Relaxed surfaces of MgVRh2 (Fm-3m)

Miller indices refer to the conventional cell with roughly a = 6.1 Å. A slab's termination, or an adsorbate's site, needn't be the most stable one. Unless it was free, the lattice is the bulk crystal's, which may come from another functional.

A (110) slab (12 Mg, 24 Rh and 12 V atoms), relaxed in r2SCAN:
48
Lattice="7.3945 0 0 2.3195 7.0213 0 0 0 25.3893" pbc="T T F"
Mg 3.697 0 6.867
Mg 1.16 3.511 6.867
Rh 1.202 0.867 7.464
V 6.126 1.755 7.456
Rh 3.655 2.644 7.464
Rh 6.059 4.378 7.464
V 3.588 5.266 7.456
Rh 8.512 6.154 7.464
V 2.429 1.755 9.318
V 7.286 5.266 9.318
Mg 0 0 9.53
Rh 4.865 0.845 9.462
Rh 7.386 2.666 9.462
Mg 4.857 3.511 9.53
Rh 2.328 4.355 9.462
Rh 4.849 6.177 9.462
Mg 3.697 0 11.641
Rh 1.226 0.887 11.613
V 6.126 1.755 11.606
Rh 3.631 2.624 11.613
Mg 1.16 3.511 11.641
Rh 6.083 4.398 11.613
V 3.588 5.266 11.606
Rh 8.488 6.134 11.613
Mg 0 0 13.749
Mg 4.857 3.511 13.749
Rh 4.923 0.887 13.776
V 2.429 1.755 13.784
Rh 7.328 2.624 13.776
Rh 2.386 4.398 13.776
V 7.286 5.266 13.784
Rh 4.791 6.134 13.776
Mg 3.697 0 15.86
Rh 1.168 0.845 15.927
Rh 3.689 2.666 15.927
Mg 1.16 3.511 15.86
Rh 6.025 4.355 15.927
Rh 8.546 6.177 15.927
V 6.126 1.755 16.071
V 3.588 5.266 16.071
Rh 4.899 0.867 17.926
V 2.429 1.755 17.934
Rh 7.353 2.644 17.926
Rh 2.361 4.378 17.926
V 7.286 5.266 17.934
Rh 4.815 6.154 17.926
Mg 0 0 18.522
Mg 4.857 3.511 18.522

A (211) slab (20 Mg, 40 Rh and 20 V atoms, net moment 0.9 μB), relaxed in r2SCAN:
80
Lattice="8.6634 0 0 4.3317 10.5343 0 0 0 25.6494" pbc="T T F"
Mg 4.327 6.595 6.98
Mg 8.665 6.604 6.974
V 4.331 1.444 7.481
V 8.664 1.429 7.478
Rh 4.332 4.068 7.543
Rh 8.664 4.076 7.542
Rh 4.334 9.141 7.526
Rh 8.661 9.159 7.532
Mg 6.497 10.193 8.348
Mg 10.83 10.193 8.338
V 2.164 4.942 8.437
V 6.497 4.941 8.435
Rh 2.168 2.323 8.546
Rh 6.497 2.32 8.547
Rh 6.496 7.419 8.503
Rh 10.83 7.42 8.514
V 4.331 8.416 9.612
V 8.664 8.407 9.614
Rh 4.331 0.538 9.815
Rh 8.665 0.536 9.814
Mg 4.333 3.181 9.84
Mg 8.663 3.193 9.849
Rh 4.326 5.843 9.771
Rh 8.667 5.853 9.751
V 2.165 1.424 10.922
V 6.5 1.418 10.926
Rh 10.828 9.36 10.94
Rh 2.184 4.085 11.002
Rh 6.481 4.082 11.003
Mg 6.5 6.71 10.953
Mg 10.825 6.726 10.979
Rh 6.496 9.349 10.959
Rh 4.331 2.301 12.246
Rh 8.665 2.278 12.244
V 4.331 4.967 12.214
V 8.667 4.963 12.213
Rh 4.354 7.56 12.215
Rh 8.641 7.582 12.208
Mg 4.325 10.181 12.218
Mg 8.667 10.194 12.219
Rh 2.166 0.573 13.403
Rh 6.496 0.596 13.405
Mg 2.162 3.214 13.431
Mg 6.504 3.227 13.431
Rh 6.475 5.848 13.434
Rh 10.852 5.826 13.442
V 6.499 8.44 13.435
V 10.826 8.445 13.436
Rh 4.348 9.325 14.647
Rh 8.645 9.323 14.648
V 4.333 1.449 14.727
V 8.661 1.455 14.724
Rh 8.665 4.048 14.71
Rh 4.333 4.059 14.691
Mg 4.329 6.698 14.697
Mg 8.667 6.682 14.67
Rh 2.167 2.335 15.834
Rh 6.496 2.337 15.836
Mg 6.496 10.227 15.809
Mg 10.83 10.215 15.801
Rh 6.504 7.565 15.879
Rh 10.825 7.555 15.899
V 2.166 5.001 16.035
V 6.499 4.992 16.037
Rh 4.33 0.551 17.103
Rh 8.664 0.554 17.103
Rh 4.333 5.989 17.147
Rh 8.663 5.988 17.135
V 4.332 8.467 17.214
V 8.665 8.466 17.213
Mg 4.333 3.215 17.302
Mg 8.662 3.215 17.312
Rh 2.168 4.249 18.117
Rh 6.496 4.267 18.123
Rh 6.497 9.34 18.107
Rh 10.829 9.332 18.108
V 2.167 1.43 18.168
V 6.497 1.445 18.171
Mg 6.502 6.813 18.669
Mg 10.828 6.804 18.675

A (210) slab (16 Mg, 32 Rh and 16 V atoms, net moment 5.8 μB), relaxed in r2SCAN:
64
Lattice="6.126 0 0 0 13.4607 0 0 0 25.4696" pbc="T T F"
Mg 3.063 2.571 7.175
V 0 2.342 7.555
Mg 3.063 11.762 8.139
Rh 1.57 0.55 8.155
Rh 4.556 0.55 8.155
Rh 1.517 7.398 8.232
Rh 4.609 7.398 8.232
Mg 0 5.271 8.302
V 3.063 5.469 8.716
V 0 12.021 8.763
Rh 1.545 3.296 9.324
Rh 4.581 3.296 9.324
Rh 1.492 10.02 9.421
Rh 4.634 10.02 9.421
V 3.063 1.226 9.94
V 0 8.002 9.939
Mg 0 1.223 10.125
Mg 3.063 7.996 10.129
Rh 1.452 5.91 10.677
Rh 4.674 5.91 10.677
Rh 1.624 12.645 10.655
Rh 4.502 12.645 10.655
V 0 3.935 11.322
V 3.063 10.633 11.266
Mg 3.063 3.964 11.38
Mg 0 10.683 11.409
Rh 1.566 1.931 12.074
Rh 4.56 1.931 12.074
Rh 1.5 8.64 12.089
Rh 4.626 8.64 12.089
Mg 0 6.609 12.736
V 0 13.331 12.719
Mg 3.063 13.335 12.725
V 3.063 6.622 12.765
Rh 1.497 4.562 13.4
Rh 4.629 4.562 13.4
Rh 1.559 11.307 13.378
Rh 4.567 11.307 13.378
Mg 3.063 9.274 14.048
Mg 0 2.526 14.09
V 3.063 2.554 14.15
V 0 9.32 14.199
Rh 1.616 0.575 14.792
Rh 4.51 0.575 14.792
Rh 1.443 7.298 14.801
Rh 4.683 7.298 14.801
Mg 0 11.952 15.341
Mg 3.063 5.26 15.354
V 3.063 11.954 15.537
V 0 5.255 15.551
Rh 1.575 9.924 16.043
Rh 4.551 9.924 16.043
Rh 1.513 3.188 16.15
Rh 4.613 3.188 16.15
V 0 1.025 16.732
V 3.063 7.938 16.655
Mg 3.063 1.215 17.173
Rh 1.543 12.542 17.241
Rh 4.583 12.542 17.241
Rh 1.486 5.96 17.32
Rh 4.64 5.96 17.32
Mg 0 8.213 17.357
V 3.063 4.173 17.916
Mg 0 3.933 18.305

A (210) slab (8 Mg, 16 Rh and 8 V atoms, net moment 2.5 μB), relaxed in r2SCAN with the first 12 atoms held:
32
Lattice="6.126 0 0 3.063 6.7303 0 0 0 24.7878" pbc="T T F"
Rh 4.594 5.973 10.689
Rh 7.657 5.973 10.689
Mg 3.063 3.942 11.371
V 6.126 3.942 11.371
Rh 1.531 1.911 12.053
Rh 4.594 1.911 12.053
V 3.063 6.611 12.735
Mg 6.126 6.611 12.735
Rh 4.594 4.579 13.417
Rh 7.657 4.579 13.417
V 3.063 2.548 14.099
Mg 6.126 2.548 14.099
Mg 3.063 2.676 7.15
V 6.126 2.484 7.473
Rh 1.552 0.684 8.12
Rh 4.574 0.684 8.12
Mg 6.126 5.286 8.349
V 3.063 5.374 8.634
Rh 1.543 3.332 9.353
Rh 4.583 3.332 9.353
V 3.063 1.246 9.919
Mg 6.126 1.281 10.073
Rh 1.601 0.548 14.774
Rh 4.525 0.548 14.774
Mg 3.063 5.197 15.418
V 6.126 5.226 15.589
Rh 1.503 3.183 16.039
Rh 4.623 3.183 16.039
V 6.126 1.174 16.653
Mg 3.063 1.389 17.226
Rh 4.629 5.941 17.232
Rh 7.623 5.941 17.232

A (111) slab (12 Mg, 24 Rh and 12 V atoms, net moment 1.6 μB), relaxed in r2SCAN with the first 20 atoms held:
48
Lattice="7.3945 0 0 0 8.6634 0 0 0 25.092" pbc="T T F"
Rh 7.231 0 10.791
Rh 3.534 2.166 10.791
Rh 7.231 4.332 10.791
Rh 3.534 6.498 10.791
V 4.748 0 11.668
V 1.051 2.166 11.668
V 4.748 4.332 11.668
V 1.051 6.498 11.668
Rh 2.265 0 12.546
Rh 5.962 2.166 12.546
Rh 2.265 4.332 12.546
Rh 5.962 6.498 12.546
Mg 7.177 0 13.424
Mg 3.479 2.166 13.424
Mg 7.177 4.332 13.424
Mg 3.479 6.498 13.424
Rh 4.693 0 14.301
Rh 0.996 2.166 14.301
Rh 4.693 4.332 14.301
Rh 0.996 6.498 14.301
Rh 5.911 6.655 7.481
Rh 2.214 8.506 7.481
V 3.525 2.12 8.244
V 7.223 4.378 8.244
V 3.601 6.589 8.27
V 7.298 8.572 8.27
Rh 4.757 0.024 9.058
Rh 1.102 2.139 9.076
Rh 4.8 4.359 9.076
Rh 1.06 6.473 9.058
Mg 6.01 2.172 9.771
Mg 2.313 4.326 9.771
Mg 6.005 6.502 9.972
Mg 2.308 8.659 9.972
V 5.941 6.535 15.24
V 2.244 8.626 15.24
V 5.957 2.157 15.267
V 2.259 4.341 15.267
Rh 3.445 2.216 15.894
Rh 7.143 4.281 15.894
Rh 7.103 0.112 15.988
Rh 3.406 6.386 15.988
Mg 0.985 2.337 17.134
Mg 4.683 4.16 17.134
Mg 4.735 0.323 17.217
Mg 1.038 6.175 17.217
Rh 5.805 6.575 17.361
Rh 2.108 8.586 17.361

A (100) slab (8 Mg, 16 Rh and 8 V atoms), relaxed in r2SCAN:
32
Lattice="6.126 0 0 0 6.126 0 0 0 26.5459" pbc="T T F"
Rh 1.533 1.531 7.54
Rh 4.593 1.531 7.54
Mg 3.063 3.333 8.514
Mg 0 5.855 8.516
V 3.063 0.177 8.903
V 0 2.883 8.901
Rh 1.532 1.532 10.291
Rh 4.594 1.532 10.291
Rh 1.532 4.594 10.253
Rh 4.594 4.594 10.253
V 0 -0.001 11.736
V 3.063 3.063 11.736
Mg 0 3.101 11.813
Mg 3.063 6.088 11.813
Rh 1.531 1.532 13.238
Rh 4.595 1.532 13.238
Rh 1.532 4.594 13.308
Rh 4.594 4.594 13.308
Mg 0 0.038 14.733
Mg 3.063 3.025 14.733
V 3.063 0.001 14.81
V 0 3.063 14.809
Rh 1.531 1.532 16.293
Rh 4.595 1.532 16.293
Rh 1.531 4.594 16.255
Rh 4.595 4.594 16.255
V 3.063 3.243 17.644
V 0 5.949 17.642
Mg 3.063 0.271 18.03
Mg 0 2.793 18.031
Rh 1.53 4.595 19.005
Rh 4.596 4.595 19.005

A (111) slab (12 Mg, 24 Rh and 12 V atoms), relaxed in r2SCAN:
48
Lattice="7.3945 0 0 0 8.6634 0 0 0 25.092" pbc="T T F"
Mg 7.363 4.33 7.183
Mg 7.363 8.661 7.183
Rh 1.067 2.164 8.34
Rh 1.067 6.496 8.34
Rh 4.973 4.321 8.36
Rh 4.973 8.653 8.36
V 6.074 2.162 8.979
V 2.326 4.327 9.044
V 6.074 6.493 8.979
V 2.326 8.659 9.044
Rh 3.593 2.165 9.849
Rh 3.593 6.497 9.849
Rh 7.313 4.33 9.98
Rh 7.313 8.661 9.98
Mg 4.815 0 10.82
Mg 1.136 2.165 10.824
Mg 4.815 4.331 10.82
Mg 1.136 6.497 10.824
Rh 2.362 0.002 11.701
Rh 6.047 2.166 11.678
Rh 2.362 4.333 11.701
Rh 6.047 6.497 11.678
V 3.592 2.166 12.492
V 3.592 6.498 12.492
V 7.282 0 12.6
V 7.282 4.332 12.6
Rh 4.827 0 13.414
Rh 1.117 2.164 13.391
Rh 4.827 4.332 13.414
Rh 1.117 6.496 13.391
Mg 2.343 0.001 14.268
Mg 6.059 2.166 14.272
Mg 2.343 4.332 14.268
Mg 6.059 6.498 14.272
Rh 3.561 2.168 15.112
Rh 3.561 6.5 15.112
Rh 7.281 0.001 15.243
Rh 7.281 4.333 15.243
V 1.153 2.171 16.048
V 1.153 6.502 16.048
V 4.8 0.004 16.113
V 4.8 4.336 16.113
Rh 5.9 2.177 16.732
Rh 5.9 6.508 16.732
Rh 2.412 0.002 16.752
Rh 2.412 4.333 16.752
Mg 3.511 2.168 17.909
Mg 3.511 6.5 17.909

A (111) slab (12 Mg, 24 Rh and 12 V atoms), relaxed in r2SCAN with the first 16 atoms held:
48
Lattice="7.3945 0 0 0 8.6634 0 0 0 24.2143" pbc="T T F"
Mg 7.177 0 10.791
Mg 3.479 2.166 10.791
Mg 7.177 4.332 10.791
Mg 3.479 6.498 10.791
Rh 4.693 0 11.668
Rh 0.996 2.166 11.668
Rh 4.693 4.332 11.668
Rh 0.996 6.498 11.668
V 2.21 0 12.546
V 5.908 2.166 12.546
V 2.21 4.332 12.546
V 5.908 6.498 12.546
Rh 7.122 0 13.424
Rh 3.425 2.166 13.424
Rh 7.122 4.332 13.424
Rh 3.425 6.498 13.424
Mg 2.245 0.001 7.167
Mg 5.942 2.165 7.167
Mg 2.245 4.333 7.167
Mg 5.942 6.496 7.167
Rh 3.47 2.169 8.336
Rh 7.167 4.329 8.336
Rh 3.47 6.5 8.336
Rh 7.167 8.661 8.336
V 4.709 0 8.902
V 1.011 2.165 8.902
V 4.709 4.332 8.902
V 1.011 6.497 8.902
Rh 2.246 0.001 9.942
Rh 5.943 2.165 9.942
Rh 2.246 4.333 9.942
Rh 5.943 6.496 9.942
Mg 0.952 2.169 14.271
Mg 4.649 4.329 14.271
Mg 0.952 6.5 14.271
Mg 4.649 8.661 14.271
Rh 2.189 0.022 15.235
Rh 5.886 2.144 15.235
Rh 2.189 4.353 15.235
Rh 5.886 6.476 15.235
V 3.383 2.219 16.003
V 7.08 4.279 16.003
V 3.383 6.551 16.003
V 7.08 8.61 16.003
Rh 1.016 2.207 16.752
Rh 4.713 4.291 16.752
Rh 1.016 6.539 16.752
Rh 4.713 8.622 16.752

A (100) slab (8 Mg, 16 Rh and 8 V atoms), relaxed in r2SCAN with the first 16 atoms held:
32
Lattice="6.126 0 0 0 6.126 0 0 0 25.0477" pbc="T T F"
Rh 1.531 1.531 10.276
Rh 4.594 1.531 10.276
Rh 1.531 4.594 10.276
Rh 4.594 4.594 10.276
V 0 0 11.775
Mg 3.063 0 11.775
Mg 0 3.063 11.775
V 3.063 3.063 11.775
Rh 1.531 1.531 13.273
Rh 4.594 1.531 13.273
Rh 1.531 4.594 13.273
Rh 4.594 4.594 13.273
Mg 0 0 14.771
V 3.063 0 14.771
V 0 3.063 14.771
Mg 3.063 3.063 14.771
Rh 1.531 1.531 7.444
Rh 4.594 1.531 7.444
Rh 1.531 4.594 7.444
Rh 4.594 4.594 7.444
V 3.063 0 8.645
V 0 3.063 8.645
Mg 0 0 8.773
Mg 3.063 3.063 8.773
Rh 1.531 1.531 16.317
Rh 4.594 1.531 16.317
Rh 1.531 4.594 16.317
Rh 4.594 4.594 16.317
V 0 0 17.633
V 3.063 3.063 17.633
Mg 3.063 0 17.955
Mg 0 3.063 17.955
